Relaxed point defects in MgAs2 (I4122)

Each is one defect in a periodic cell, named by the atoms that it adds and removes. Nearby atoms may have rearranged, and its site needn't be the most stable one. Unless it was free, the lattice is the bulk crystal's, which may come from another functional.

One Mg vacancy (As32Mg15, charge -2), loosely relaxed in r2SCAN:
47
Lattice="-7.9448 7.9448 0 -7.9448 -7.9448 0 -7.9448 0 9.2043" pbc="T T T"
As -11.454 -1.984 0.573
As -3.519 -1.986 0.608
As -12.357 1.996 0.618
As -4.427 1.982 0.577
Mg -7.936 -4.045 1.125
Mg -7.968 4.043 1.128
As -9.92 -0.447 1.737
As -1.964 -0.406 1.676
As -13.916 0.418 1.66
As -5.971 0.452 1.728
Mg -11.925 -3.969 2.299
Mg -11.923 3.983 2.324
As -8.382 -2.009 2.848
As -16.373 -1.948 2.865
As -15.414 1.949 2.859
As -7.518 2.007 2.851
Mg -11.981 0.015 3.414
Mg -3.915 -0.008 3.415
As -13.913 -4.407 4.014
As -9.928 -3.538 4.004
As -9.927 4.436 4.047
As -13.912 3.509 4.051
Mg -15.897 0.002 4.604
Mg -7.945 -0.004 4.597
As -12.389 -5.961 5.152
As -11.45 -1.978 5.15
As -12.358 1.985 5.192
As -11.475 5.969 5.194
Mg -15.888 -4.041 5.792
Mg -15.91 4.033 5.785
As -9.892 -0.466 6.338
As -13.881 0.432 6.345
As -5.99 0.468 6.334
As -17.896 -0.42 6.359
Mg -11.925 -3.965 6.876
Mg -11.925 3.977 6.903
As -15.464 -5.981 7.536
As -16.352 -1.976 7.468
As -15.436 1.978 7.47
As -16.306 5.983 7.523
Mg -19.937 0.017 8.082
Mg -11.849 -0.013 8.071
As -13.896 -4.412 8.596
As -17.871 -3.529 8.618
As -13.906 3.521 8.635
As -17.873 4.418 8.578
Mg -15.897 0.001 9.201

One Mg vacancy (As32Mg15, charge -1, atomic moments summing to 0.5 μB), relaxed in r2SCAN:
47
Lattice="-7.9448 7.9448 0 -7.9448 -7.9448 0 -7.9448 0 9.2043" pbc="T T T"
As -11.464 -1.999 0.573
As -3.5 -1.964 0.587
As -12.379 1.963 0.612
As -4.435 1.981 0.572
Mg -7.958 -4.03 1.128
Mg -7.934 4.049 1.146
As -9.925 -0.46 1.725
As -1.971 -0.413 1.707
As -13.931 0.442 1.72
As -5.972 0.454 1.729
Mg -11.925 -3.98 2.299
Mg -11.92 3.985 2.305
As -16.378 -1.957 2.89
As -8.388 -2.009 2.855
As -15.459 1.958 2.87
As -7.512 2.011 2.852
Mg -11.92 0.02 3.445
Mg -3.947 -0.012 3.437
As -13.904 -4.403 4.016
As -9.936 -3.529 4.008
As -13.921 3.516 4.02
As -9.942 4.418 4.044
Mg -15.901 -0.009 4.621
Mg -7.93 0.003 4.58
As -12.376 -5.95 5.159
As -11.454 -1.974 5.173
As -12.374 1.995 5.182
As -11.476 5.96 5.195
Mg -15.885 -4.017 5.773
Mg -15.919 3.98 5.757
As -9.887 -0.443 6.323
As -13.881 0.423 6.333
As -5.976 0.469 6.324
As -17.895 -0.428 6.361
Mg -11.921 -3.963 6.893
Mg -11.925 3.975 6.903
As -15.442 -5.971 7.512
As -16.354 -1.983 7.471
As -15.421 1.974 7.466
As -16.308 5.991 7.478
Mg -19.932 -0.018 8.07
Mg -11.853 0.01 8.056
As -13.904 -4.418 8.619
As -17.875 -3.536 8.617
As -13.904 3.527 8.631
As -17.835 4.444 8.586
Mg -15.898 0 9.197

One As vacancy (As31Mg16, charge +1), loosely relaxed in r2SCAN:
47
Lattice="-7.9448 7.9448 0 -7.9448 -7.9448 0 -7.9448 0 9.2043" pbc="T T T"
As -3.489 -1.954 0.532
As -11.441 -2.021 0.614
As -4.43 1.985 0.574
Mg -7.935 -4.011 1.146
Mg -7.923 3.964 1.163
As -13.67 0.936 1.303
As -9.892 -0.458 1.704
As -1.965 -0.434 1.742
As -5.951 0.435 1.724
Mg -11.927 -4.011 2.323
Mg -12.141 4.367 2.437
As -15.399 1.893 2.804
As -16.355 -2.008 2.889
As -8.402 -2.02 2.875
As -7.495 1.978 2.87
Mg -11.859 0.096 3.36
Mg -3.961 0.053 3.457
As -13.929 -4.4 4.02
As -9.95 -3.545 4.034
As -9.971 4.401 4.017
As -13.983 3.468 4.055
Mg -15.895 -0.041 4.61
Mg -7.995 -0.015 4.564
As -12.406 -5.935 5.19
As -11.484 -1.987 5.177
As -12.403 1.962 5.159
As -11.514 5.959 5.176
Mg -15.895 -3.933 5.742
Mg -15.942 3.984 5.787
As -17.913 -0.434 6.338
As -9.948 -0.426 6.316
As -13.925 0.427 6.33
As -6.038 0.503 6.296
Mg -11.907 3.921 6.894
Mg -11.856 -4.073 6.989
As -15.396 -5.866 7.55
As -16.346 -1.966 7.463
As -15.439 1.99 7.481
As -16.351 5.989 7.478
Mg -20.086 -0.395 7.914
Mg -11.924 0.037 8.028
As -17.855 -3.533 8.609
As -13.897 3.534 8.628
As -17.837 4.421 8.648
As -13.665 -4.915 9.052
Mg -15.882 -7.908 9.203
Mg -15.868 0.007 9.191

One As vacancy (As31Mg16, charge -1), relaxed in r2SCAN:
47
Lattice="-7.9448 7.9448 0 -7.9448 -7.9448 0 -7.9448 0 9.2043" pbc="T T T"
Mg -15.807 0.049 0.057
As -3.462 -1.937 0.523
As -11.405 -2.038 0.622
As -4.406 1.985 0.575
Mg -7.86 -4.024 1.092
Mg -7.929 4.007 1.168
As -13.733 0.239 1.631
As -1.953 -0.444 1.747
As -5.942 0.441 1.711
As -9.875 -0.474 1.753
Mg -12.289 3.914 1.927
Mg -11.912 -3.986 2.339
As -15.333 1.812 2.731
As -8.327 -2.029 2.866
As -7.489 1.978 2.863
As -8.468 5.89 2.954
Mg -11.919 -0.056 3.433
Mg -3.96 0.019 3.463
As -13.934 -4.392 4.035
As -9.866 -3.555 4.027
As -13.917 3.423 3.952
As -10.125 4.376 3.963
Mg -15.997 -0.019 4.625
Mg -7.885 -0.014 4.599
As -12.383 -5.912 5.182
As -11.375 -1.987 5.175
As -12.382 1.939 5.168
As -11.612 5.957 5.176
Mg -15.998 -3.956 5.728
Mg -15.831 3.985 5.752
As -9.866 -0.418 6.324
As -13.933 0.421 6.318
As -13.916 -7.397 6.399
As -18.07 -0.406 6.389
Mg -11.92 -3.917 6.918
Mg -11.904 3.95 6.89
As -16.413 -1.919 7.398
As -15.437 1.993 7.489
As -16.272 6 7.485
As -15.334 -5.788 7.621
Mg -11.911 0.014 8.013
Mg -20.235 0.058 8.427
As -17.841 -3.532 8.604
As -13.887 3.527 8.641
As -17.821 4.446 8.598
As -13.731 -4.219 8.722
Mg -15.873 -0.036 9.183

One As vacancy (As31Mg16, charge -3), loosely relaxed in r2SCAN:
47
Lattice="-7.9448 7.9448 0 -7.9448 -7.9448 0 -7.9448 0 9.2043" pbc="T T T"
Mg -15.86 0.016 0.002
Mg -7.962 -0.014 0
As -12.816 3.041 0.002
Mg -7.427 -4.648 0.429
As -11.42 -1.923 0.556
As -3.441 -1.878 0.58
As -4.388 2.023 0.576
Mg -7.921 4.038 1.176
As -5.934 0.464 1.695
As -9.861 -0.476 1.809
As -1.922 -0.357 1.764
As -13.966 -0.032 1.837
Mg -12.032 4.055 2.175
Mg -11.91 -3.886 2.309
As -8.267 -2.065 2.823
As -15.354 1.83 2.753
As -7.512 1.977 2.839
As -16.365 -1.997 2.951
Mg -11.938 -0.124 3.469
Mg -3.954 0.053 3.476
As -13.946 -4.412 4.023
As -9.854 -3.572 3.963
As -13.894 3.421 3.973
As -10.081 4.434 4.003
Mg -15.937 0.006 4.623
Mg -7.947 -0.041 4.583
As -12.463 -5.949 5.229
As -11.471 -2.141 5.189
As -12.349 1.945 5.178
As -11.544 6.026 5.224
Mg -16.016 -3.993 5.729
Mg -15.836 4 5.718
As -9.943 -0.493 6.248
As -17.966 -0.347 6.386
As -13.909 0.451 6.358
As -6.11 0.54 6.437
Mg -11.844 3.982 6.897
Mg -11.842 -4.084 7.027
As -15.936 -6.035 7.36
As -16.361 -1.923 7.401
As -16.238 6.021 7.436
As -15.444 2.011 7.496
Mg -11.85 0.037 8.019
As -17.81 -3.481 8.642
As -13.875 3.544 8.629
As -17.773 4.522 8.615
Mg -20.489 0.488 8.741

One As vacancy (As31Mg16, charge -2, atomic moments summing to 0.3 μB), loosely relaxed in r2SCAN:
47
Lattice="-7.9448 7.9448 0 -7.9448 -7.9448 0 -7.9448 0 9.2043" pbc="T T T"
Mg -15.821 0.049 0.049
As -3.478 -2.008 0.532
As -11.422 -1.967 0.614
As -4.42 1.985 0.575
Mg -7.876 -4.025 1.099
Mg -7.966 3.97 1.181
As -13.792 0.228 1.677
As -5.948 0.422 1.7
As -9.913 7.463 1.725
As -9.858 -0.448 1.77
Mg -12.215 3.639 1.797
Mg -11.923 -3.947 2.317
As -15.359 1.838 2.767
As -8.329 -2.053 2.891
As -7.484 1.959 2.878
As -8.46 5.88 2.951
Mg -11.901 -0.014 3.432
Mg -3.96 -0.009 3.453
As -13.866 3.457 3.925
As -10.128 4.352 3.935
As -13.922 -4.409 4.038
As -9.886 -3.575 4.037
Mg -16.009 -0.017 4.638
Mg -7.857 -0.04 4.631
As -12.362 -5.933 5.17
As -11.392 -1.988 5.176
As -12.36 1.958 5.182
As -11.601 5.957 5.175
Mg -16.011 -3.957 5.715
Mg -15.802 4.011 5.718
As -9.885 -0.4 6.313
As -13.921 0.437 6.316
As -13.867 -7.432 6.426
As -18.073 -0.381 6.416
Mg -11.902 -3.961 6.92
Mg -11.905 3.979 6.899
As -16.405 -1.907 7.401
As -15.43 2.013 7.473
As -16.273 6.024 7.459
As -15.361 -5.813 7.585
Mg -11.921 -0.025 8.035
As -17.857 -3.494 8.625
Mg -20.162 0.331 8.556
As -17.802 4.419 8.581
As -13.791 -4.206 8.675
As -13.892 3.547 8.652
Mg -15.912 0.002 9.17

One As vacancy (As31Mg16, charge +2, atomic moments summing to 0.5 μB), relaxed in r2SCAN:
47
Lattice="-7.9448 7.9448 0 -7.9448 -7.9448 0 -7.9448 0 9.2043" pbc="T T T"
As -3.523 -1.974 0.521
As -11.474 -2.003 0.626
As -4.445 1.984 0.573
Mg -7.979 -3.979 1.152
Mg -7.906 3.975 1.168
As -13.722 0.975 1.327
As -9.912 -0.433 1.679
As -1.999 -0.443 1.729
As -5.971 0.459 1.744
Mg -11.916 -4.021 2.32
Mg -12.078 4.372 2.464
As -15.433 1.932 2.818
As -16.352 -1.978 2.865
As -8.408 -1.963 2.86
As -7.497 2.012 2.895
Mg -11.87 0.074 3.368
Mg -3.987 0.038 3.464
As -13.9 -4.384 4.038
As -9.927 -3.521 4.011
As -13.941 3.473 4.048
As -9.928 4.412 4.019
Mg -15.879 -0.029 4.6
Mg -7.988 0.021 4.581
As -12.385 -5.928 5.196
As -11.467 -1.988 5.18
As -12.386 1.953 5.156
As -11.489 5.957 5.175
Mg -15.878 -3.944 5.751
Mg -15.935 3.947 5.77
As -9.924 -0.453 6.343
As -17.872 -0.444 6.333
As -13.901 0.407 6.312
As -5.996 0.496 6.301
Mg -11.931 3.932 6.887
Mg -11.872 -4.051 6.992
As -15.428 -5.903 7.531
As -16.35 -1.996 7.487
As -15.439 1.957 7.457
As -16.347 5.935 7.492
Mg -20.025 -0.41 7.882
Mg -11.917 0.043 8.031
As -17.889 -3.53 8.623
As -13.914 3.511 8.608
As -17.85 4.403 8.671
As -13.724 -4.938 9.028
Mg -15.856 -0.003 9.186
Mg -7.983 0.013 9.198

One interstitial Mg atom (As32Mg17, charge +2), loosely relaxed in r2SCAN:
49
Lattice="-7.9448 7.9448 0 -7.9448 -7.9448 0 -7.9448 0 9.2043" pbc="T T T"
Mg -7.961 -7.908 0.006
As -4.536 1.985 0.491
As -11.482 -2.029 0.573
As -3.536 -1.886 0.559
As -12.329 1.947 0.632
Mg -7.961 -3.95 1.087
Mg -8.015 4.01 1.09
As -9.895 -0.482 1.62
As -2.011 -0.339 1.743
As -6.049 0.48 1.698
As -13.921 0.423 1.787
Mg -11.88 -4.071 2.241
Mg -11.993 4.068 2.257
As -8.396 -1.991 2.839
As -15.458 2.038 2.823
As -7.566 2.049 2.84
As -16.412 -1.944 2.879
Mg -4.087 0.003 3.433
Mg -11.574 0.378 3.371
Mg -13.924 -1.562 3.943
As -13.952 -4.365 4.004
As -9.952 -3.499 3.979
As -13.954 3.582 3.991
As -9.996 4.443 4.001
Mg -7.909 0 4.552
Mg -16.303 0.336 4.604
As -12.378 -5.888 5.138
As -11.477 -1.935 5.104
As -11.552 5.958 5.146
As -12.438 2.052 5.157
Mg -15.918 4.051 5.727
Mg -16.023 -4.054 5.755
As -9.976 -0.336 6.248
As -13.959 0.417 6.167
As -5.943 0.492 6.282
As -17.99 -0.484 6.376
Mg -11.942 -3.923 6.89
Mg -11.99 4.005 6.904
As -16.403 -2.021 7.421
As -8.451 -1.885 7.415
As -15.546 1.942 7.353
As -15.406 -5.948 7.494
Mg -11.993 0.028 7.968
Mg -19.945 -0.036 8.094
As -14.02 3.496 8.53
As -17.913 -3.579 8.589
As -17.91 4.523 8.585
As -13.859 -4.444 8.672
Mg -15.899 -0.031 9.103

One interstitial Mg atom (As32Mg17, charge +1, atomic moments summing to 0.5 μB), relaxed in r2SCAN:
49
Lattice="-7.9448 7.9448 0 -7.9448 -7.9448 0 -7.9448 0 9.2043" pbc="T T T"
Mg -7.961 -7.898 0.022
As -3.566 -1.906 0.532
As -4.521 1.993 0.494
As -11.493 -2.018 0.576
As -12.317 1.973 0.612
Mg -7.951 -3.936 1.075
Mg -8.018 4.009 1.112
As -9.884 -0.476 1.624
As -2.056 -0.336 1.714
As -6.038 0.458 1.665
As -13.899 0.431 1.791
Mg -11.904 -4.048 2.25
Mg -11.99 4.062 2.254
As -8.392 -1.998 2.845
As -15.453 2.044 2.816
As -7.609 1.98 2.797
As -16.442 -1.926 2.876
Mg -4.092 0.012 3.43
Mg -11.596 0.331 3.383
As -13.958 -4.414 3.98
As -9.948 -3.522 3.976
Mg -13.943 -1.625 4.007
As -13.95 3.582 4
As -10.006 4.437 4.004
Mg -7.912 -0.007 4.564
Mg -16.284 0.316 4.588
As -11.455 -1.911 5.098
As -11.562 5.957 5.147
As -12.353 -5.907 5.155
As -12.433 2.039 5.162
Mg -15.989 -4.041 5.733
Mg -15.923 4.06 5.738
As -13.978 0.423 6.169
As -9.933 -0.286 6.292
As -5.942 0.483 6.293
As -17.989 -0.485 6.367
Mg -11.939 -3.898 6.863
Mg -11.997 4 6.907
As -16.398 -2.023 7.411
As -8.434 -1.876 7.439
As -15.549 1.97 7.378
As -15.405 -5.945 7.492
Mg -11.997 0.031 7.957
Mg -19.938 -0.023 8.095
As -17.921 -3.564 8.589
As -14.018 3.518 8.558
As -17.904 4.515 8.583
As -13.846 -4.416 8.653
Mg -15.898 -0.024 9.092

One interstitial As atom (As33Mg16, charge +1), relaxed in r2SCAN:
49
Lattice="-7.9448 7.9448 0 -7.9448 -7.9448 0 -7.9448 0 9.2043" pbc="T T T"
As -11.335 -2.016 0.52
As -3.546 -1.956 0.532
As -12.312 1.884 0.596
As -4.466 2.103 0.592
Mg -7.946 -4.029 1.139
Mg -8.084 3.842 1.141
As -14.328 -1.757 1.409
As -2.062 -0.322 1.628
As -9.835 -0.468 1.682
As -5.965 0.478 1.672
As -13.569 0.515 2.244
Mg -11.921 3.988 2.239
Mg -12.182 -3.746 2.308
As -8.402 -2.073 2.876
As -16.398 -1.674 2.941
As -7.513 1.94 2.914
As -15.41 1.961 2.917
Mg -4.006 0.02 3.398
Mg -11.417 0.13 3.726
As -10.013 -3.602 3.933
As -9.802 4.407 3.892
As -13.86 3.559 4.03
As -13.921 -4.517 4.132
Mg -7.921 -0.115 4.603
Mg -15.867 0.171 4.784
As -11.375 5.937 5.047
As -11.568 -2.093 5.126
As -12.385 -6.07 5.227
As -12.31 2.088 5.26
Mg -15.962 3.913 5.643
Mg -15.9 -4.063 5.796
As -10.028 -0.506 6.249
As -17.855 -0.486 6.326
As -5.968 0.318 6.351
As -13.811 0.487 6.351
Mg -11.961 -4.04 6.906
Mg -11.933 4.089 6.925
As -8.473 -2.04 7.315
As -16.275 -2.009 7.417
As -15.449 1.985 7.418
As -15.43 -6.074 7.53
Mg -19.858 -0.076 8.04
Mg -11.872 0.113 8.096
As -17.79 -3.579 8.552
As -13.973 3.579 8.587
As -17.914 4.431 8.589
As -13.882 -4.553 8.695
Mg -15.83 -0.024 9.132
Mg -15.893 7.737 9.108

One interstitial As atom (As33Mg16, charge +3), loosely relaxed in r2SCAN:
49
Lattice="-7.9448 7.9448 0 -7.9448 -7.9448 0 -7.9448 0 9.2043" pbc="T T T"
Mg -7.933 7.858 0.006
Mg -7.852 -0.038 0.055
As -11.335 -2.074 0.523
As -3.645 -1.926 0.552
As -4.458 2.056 0.652
As -12.251 1.819 0.844
Mg -7.99 -4.019 1.216
Mg -7.933 3.943 1.198
As -9.855 -0.504 1.699
As -2.017 -0.445 1.683
As -13.928 0.338 1.78
As -5.959 0.537 1.849
Mg -11.971 4.043 2.328
Mg -11.918 -3.916 2.351
As -8.427 5.951 2.849
As -8.359 -2.027 2.924
As -15.413 1.961 2.874
As -7.506 2.073 3.037
Mg -11.816 0.047 3.427
Mg -3.936 -0.052 3.451
As -9.973 4.432 3.984
As -9.934 -3.533 4.086
As -13.896 3.498 4.06
As -13.906 -4.252 4.165
Mg -7.853 -0.056 4.64
Mg -15.866 -0.01 4.554
As -12.375 -5.897 5.104
As -11.399 -1.89 5.152
As -12.336 1.979 5.189
As -11.44 5.965 5.216
Mg -16.204 -4.272 5.797
Mg -15.891 3.889 5.765
As -13.745 -7.545 6.319
As -17.77 -0.491 6.303
As -13.865 0.425 6.329
Mg -13.646 -2.429 6.432
As -9.876 -0.403 6.356
Mg -11.966 3.999 6.927
As -19.388 2.738 7.396
As -15.255 -6.045 7.518
As -16.218 -2.018 7.456
As -15.437 1.929 7.513
As -16.376 5.906 7.458
Mg -19.695 -0.045 8.103
Mg -11.816 0.175 8.09
As -17.74 -3.623 8.55
As -13.603 -4.559 8.555
As -13.943 3.529 8.641
As -17.936 4.5 8.706

One interstitial As atom (As33Mg16, charge -1), loosely relaxed in r2SCAN:
49
Lattice="-7.9448 7.9448 0 -7.9448 -7.9448 0 -7.9448 0 9.2043" pbc="T T T"
Mg -15.57 -0.347 0.122
As -12.201 2.343 0.416
As -11.426 -1.971 0.532
As -4.452 2.033 0.53
As -3.429 -1.903 0.607
Mg -7.949 -3.95 1.079
Mg -7.893 3.841 1.057
As -13.676 0.769 1.567
As -1.93 -0.309 1.71
As -5.941 0.424 1.66
As -9.934 -0.445 1.75
As -14.477 -2.123 1.942
Mg -12.2 -3.803 2.288
Mg -11.869 4.108 2.339
As -15.317 2.095 2.822
As -8.397 -2.017 2.852
As -7.475 1.916 2.895
As -16.408 -1.64 3.245
Mg -12.126 -0.221 3.387
Mg -3.971 -0.03 3.401
As -9.95 -3.61 3.911
As -9.839 4.431 4.033
As -13.856 -4.595 4.147
As -13.797 3.556 4.091
Mg -7.955 -0.051 4.613
Mg -16 0.429 4.791
As -11.467 -2.099 5.144
As -12.286 1.904 5.125
As -11.459 5.933 5.158
As -12.378 -6.162 5.284
Mg -15.886 3.974 5.689
Mg -15.832 -4.053 5.824
As -13.808 0.313 6.244
As -9.962 -0.509 6.265
As -17.93 -0.441 6.384
As -6.016 0.294 6.443
Mg -11.899 3.909 6.843
Mg -11.87 -4.083 6.882
As -15.428 1.845 7.334
As -16.351 -1.986 7.44
As -8.401 -2.001 7.396
As -15.479 -6.053 7.574
Mg -11.864 0.04 8.046
Mg -19.877 0.1 8.143
As -13.962 -4.3 8.478
As -13.95 3.436 8.45
As -17.877 -3.532 8.584
As -17.851 4.435 8.624
Mg -15.903 -0.049 9.19

One interstitial As atom (As33Mg16, charge -3), relaxed in r2SCAN:
49
Lattice="-7.9448 7.9448 0 -7.9448 -7.9448 0 -7.9448 0 9.2043" pbc="T T T"
Mg -8.019 0.041 0.05
As -11.39 -2.01 0.476
As -3.838 -2.452 0.568
As -12.455 1.774 0.594
As -4.426 1.811 0.649
Mg -8.031 3.914 1.124
Mg -7.82 -4.014 1.224
As -14.049 0.027 1.398
As -2.244 -0.758 1.492
As -10.053 -0.367 1.776
As -6.022 0.318 1.81
As -16.152 1.291 1.881
Mg -11.932 -4.012 2.214
Mg -12.306 3.694 2.596
As -8.505 -1.949 2.841
As -8.496 5.903 2.806
As -7.555 1.916 2.89
Mg -3.948 -0.143 3.43
Mg -12.224 0.237 3.431
As -14.86 2.904 3.42
As -13.924 -4.462 3.962
As -10.041 -3.502 4.008
As -9.96 4.417 4.042
Mg -15.688 0.291 4.264
Mg -8.002 -0.076 4.644
As -12.338 -5.999 5.037
As -13.301 4.222 4.988
As -11.626 -1.948 5.083
As -11.219 6.121 5.367
As -12.039 2.107 5.456
Mg -15.909 3.806 5.623
Mg -15.911 -3.988 5.731
As -5.871 0.341 6.19
As -13.778 0.494 6.23
As -17.467 -0.219 6.304
As -9.999 -0.591 6.387
Mg -12.036 -4 6.793
Mg -11.86 4.181 7.179
As -15.424 -6.116 7.294
As -16.487 5.673 7.439
As -16.096 -1.922 7.484
As -15.347 1.949 7.485
Mg -19.702 -0.023 7.909
Mg -12 -0.24 8.138
As -13.931 -4.619 8.569
As -17.648 -3.474 8.63
As -18.036 4.106 8.572
As -13.849 3.437 8.771
Mg -8.222 -0.143 8.914

One interstitial As atom (As33Mg16, charge +2, atomic moments summing to 0.5 μB), loosely relaxed in r2SCAN:
49
Lattice="-7.9448 7.9448 0 -7.9448 -7.9448 0 -7.9448 0 9.2043" pbc="T T T"
As -11.383 -1.976 0.551
As -3.526 -1.944 0.56
As -12.329 1.931 0.566
As -4.442 2.056 0.571
Mg -7.959 -3.993 1.136
Mg -8.138 3.707 1.118
As -14.329 -1.842 1.293
As -9.868 -0.438 1.716
As -2.03 -0.341 1.668
As -5.939 0.462 1.691
As -13.69 0.522 2.08
Mg -12.008 -3.898 2.309
Mg -11.941 4.002 2.253
As -8.394 -2.03 2.872
As -16.359 -1.74 2.93
As -7.468 1.939 2.926
As -15.477 1.976 2.912
Mg -3.99 0.009 3.425
Mg -11.573 0.08 3.668
As -9.802 4.366 3.88
As -9.952 -3.565 3.984
As -13.892 3.537 4.019
As -13.887 -4.47 4.091
Mg -7.906 -0.085 4.607
Mg -15.873 0.143 4.764
As -11.371 5.902 5.039
As -12.351 -6.023 5.208
As -11.488 -2.048 5.187
As -12.366 2.045 5.233
Mg -15.927 3.914 5.706
Mg -15.877 -4.015 5.766
As -17.863 -0.508 6.312
As -9.949 -0.466 6.301
As -5.947 0.371 6.333
As -13.851 0.462 6.371
Mg -11.952 -4.015 6.91
Mg -11.938 4.048 6.895
As -16.368 5.914 7.414
As -15.413 -6.011 7.485
As -16.324 -2.03 7.456
As -15.472 1.965 7.459
Mg -19.846 -0.032 8.014
Mg -11.87 0.077 8.076
As -17.851 -3.586 8.589
As -13.955 3.549 8.604
As -17.912 4.439 8.606
As -13.891 -4.49 8.679
Mg -8.011 -0.022 9.131
Mg -15.829 -0.059 9.173

One interstitial As atom (As33Mg16, charge +4, atomic moments summing to 0.5 μB), relaxed in r2SCAN:
49
Lattice="-7.9448 7.9448 0 -7.9448 -7.9448 0 -7.9448 0 9.2043" pbc="T T T"
Mg -7.829 -0.039 0.091
As -11.339 -2.035 0.545
As -3.664 -1.903 0.522
As -4.442 2.091 0.665
As -12.249 1.893 0.766
Mg -7.892 3.926 1.202
Mg -8.101 -4.045 1.256
As -9.839 -0.489 1.724
As -2.011 -0.436 1.652
As -13.85 0.297 1.692
As -5.927 0.565 1.874
Mg -11.975 4.126 2.342
Mg -11.942 -3.88 2.365
As -15.338 1.905 2.809
As -8.423 5.951 2.811
As -8.348 -2.036 2.936
As -7.493 2.086 3.058
Mg -3.904 -0.071 3.437
Mg -11.802 0.008 3.438
As -13.865 3.45 4.04
As -9.956 4.44 3.971
As -9.915 -3.576 4.06
As -13.912 -4.239 4.212
Mg -15.82 -0.041 4.534
Mg -7.893 -0.047 4.632
As -12.442 -5.938 5.148
As -11.4 -1.963 5.157
As -12.295 1.953 5.184
As -11.416 5.981 5.211
Mg -15.878 3.835 5.733
Mg -16.198 -4.215 5.808
As -17.748 -0.456 6.286
As -13.84 0.416 6.325
As -5.87 0.382 6.348
As -9.889 -0.467 6.358
Mg -13.608 -2.403 6.574
Mg -11.963 4.003 6.899
As -11.548 -5.084 7.445
As -16.382 5.847 7.433
As -15.328 -6.049 7.52
As -16.232 -1.992 7.481
As -15.408 1.911 7.517
Mg -19.717 -0.105 8.027
Mg -11.786 0.239 8.086
As -17.77 -3.589 8.546
As -13.726 -4.53 8.592
As -13.929 3.534 8.622
As -17.934 4.504 8.745
Mg -15.874 7.808 9.182

One interstitial As atom (As33Mg16, charge -2, atomic moments summing to 0.5 μB), loosely relaxed in r2SCAN:
49
Lattice="-7.9448 7.9448 0 -7.9448 -7.9448 0 -7.9448 0 9.2043" pbc="T T T"
Mg -8.028 0.042 0.034
As -3.754 -2.409 0.537
As -11.411 -2.016 0.479
As -12.502 1.759 0.597
As -4.429 1.819 0.645
Mg -8.023 3.899 1.122
Mg -7.82 -3.97 1.228
As -14.09 0.03 1.428
As -2.178 -0.751 1.565
As -10.067 -0.364 1.76
As -6.024 0.32 1.788
As -16.181 1.325 1.981
Mg -11.943 -4.01 2.22
Mg -12.269 3.707 2.544
As -8.517 -1.928 2.839
As -8.458 5.867 2.831
As -7.546 1.916 2.886
Mg -3.968 -0.109 3.422
Mg -12.212 0.223 3.431
As -14.821 2.929 3.396
As -13.924 -4.461 3.965
As -10.048 -3.488 3.994
As -9.948 4.377 4.02
Mg -15.7 0.243 4.322
Mg -8.003 -0.063 4.637
As -13.307 4.221 4.944
As -12.346 -5.994 5.055
As -11.62 -1.942 5.089
As -11.252 6.061 5.293
As -12.022 2.116 5.442
Mg -15.939 3.812 5.605
Mg -15.911 -4.002 5.727
As -5.883 0.348 6.201
As -13.761 0.523 6.237
As -17.53 -0.302 6.324
As -9.991 -0.578 6.381
Mg -12.034 -3.994 6.799
Mg -11.844 4.137 7.195
As -15.43 -6.106 7.312
As -16.469 5.689 7.413
As -16.113 -1.953 7.491
As -15.346 1.964 7.469
Mg -19.739 -0.034 7.927
Mg -11.987 -0.211 8.125
As -17.997 4.115 8.55
As -13.941 -4.609 8.576
As -17.662 -3.486 8.656
As -13.854 3.44 8.76
Mg -8.193 -0.151 8.917

Mg in place of one As atom (As31Mg17, charge +1), loosely relaxed in r2SCAN:
48
Lattice="-7.9448 7.9448 0 -7.9448 -7.9448 0 -7.9448 0 9.2043" pbc="T T T"
Mg -15.851 0.012 0.034
As -3.414 -1.941 0.512
Mg -13.132 1.959 0.518
As -11.354 -2.033 0.643
As -4.314 1.986 0.575
Mg -7.894 -3.982 1.124
Mg -7.856 3.961 1.163
As -9.834 -0.439 1.714
As -5.854 0.44 1.716
As -13.908 0.005 1.835
As -9.855 7.482 1.778
Mg -11.857 -4 2.342
Mg -12.137 4.74 2.614
As -15.383 1.836 2.769
As -8.317 -2.001 2.874
As -7.421 1.961 2.861
As -8.409 5.861 2.949
Mg -11.812 -0.042 3.431
Mg -3.849 0.149 3.487
As -13.874 -4.403 4.026
As -9.842 -3.543 4.034
As -13.909 3.402 3.978
As -9.965 4.324 4.078
Mg -15.828 -0.075 4.593
Mg -7.885 0.006 4.596
As -12.354 1.918 5.127
As -12.337 -5.887 5.231
As -11.361 -1.983 5.174
As -11.504 5.957 5.178
Mg -15.82 -3.888 5.765
Mg -15.828 3.973 5.766
As -17.915 -0.35 6.281
As -9.845 -0.426 6.325
As -13.879 0.42 6.333
As -13.904 -7.356 6.385
Mg -11.808 -3.918 6.922
Mg -11.789 3.816 6.872
As -16.357 -1.884 7.41
As -15.357 2.016 7.497
As -16.262 5.98 7.485
As -15.395 -5.803 7.59
Mg -20.092 -0.797 7.733
Mg -11.863 0.024 8.015
As -13.909 -3.966 8.513
As -17.795 -3.512 8.583
As -13.797 3.542 8.646
As -17.778 4.416 8.642
Mg -15.8 0.016 9.194
